Relaxed structures from a DFT study of the reaction H* + H* → H2(g) (recombinative desorption) at two bonded surface atoms (Ga-H and As-H) on otherwise clean Al0.5Ga0.5As(110)

They can include metastable forms and reference structures, such as a clean host or a free molecule. Learned potentials proposed many of the starting structures, and made any amorphous part.

A slab (Al14As30Ga16H14), relaxed in r2SCAN+rVV10 with the first 24 atoms held:
74
Lattice="11.9995 0 0 0 11.3132 0 0 0 25" pbc="T T F"
H 0 0.531 6.041
H 4 0.531 6.041
H 8 0.531 6.041
H 2 3.735 6.008
H 6 3.74 6
H 10 3.735 6.008
H 0 6.187 6.041
H 4 6.187 6.041
H 8 6.187 6.041
H 2 9.397 6
H 6 9.397 6
H 10 9.391 6.008
As 0 1.414 7.29
As 4 1.414 7.29
As 8 1.414 7.29
Ga 2 2.828 7.29
Al 6 2.828 7.29
Ga 10 2.828 7.29
As 0 7.071 7.29
As 4 7.071 7.29
As 8 7.071 7.29
Al 2 8.485 7.29
Al 6 8.485 7.29
Ga 10 8.485 7.29
Al 3.997 11.234 9.249
As 2 4.173 9.299
As 6.002 4.164 9.322
As 9.998 4.163 9.31
Al 4.007 5.581 9.267
Al 8.001 5.583 9.263
Ga 11.993 5.578 9.252
As 1.996 9.825 9.316
As 6.004 9.83 9.315
As 10 9.828 9.303
Ga 8.008 11.248 9.256
Ga 11.996 11.244 9.253
As 4.004 1.337 11.251
As 8.002 1.315 11.29
As 11.995 1.313 11.291
Ga 1.986 2.74 11.26
Ga 9.999 2.745 11.286
Al 6.015 2.753 11.311
As 4.007 6.977 11.295
As 8.008 6.975 11.292
As 11.986 6.982 11.273
Ga 1.998 8.387 11.282
Al 6.011 8.403 11.285
Al 9.994 8.419 11.282
As 2 4.217 13.235
Ga 4.01 11.202 13.234
As 6.021 4.133 13.312
As 9.992 4.178 13.29
Ga 11.984 5.611 13.336
As 1.995 9.825 13.292
As 6.026 9.835 13.292
As 9.99 9.848 13.291
Ga 4.056 5.591 13.368
Al 7.978 5.604 13.366
Al 0 11.254 13.358
Al 8 11.307 13.389
Ga 1.841 2.429 14.811
Al 2.008 7.966 14.837
Al 10.002 7.99 14.833
Ga 9.969 2.34 14.865
Ga 5.997 7.987 14.855
As 4.046 1.451 15.14
Ga 6.19 2.801 15.374
As 11.975 1.148 15.526
As 8.004 1.164 15.53
As 0 6.803 15.5
As 4.007 6.8 15.528
As 8.002 6.82 15.512
H 3.844 0.505 16.3
H 5.992 3.678 16.638
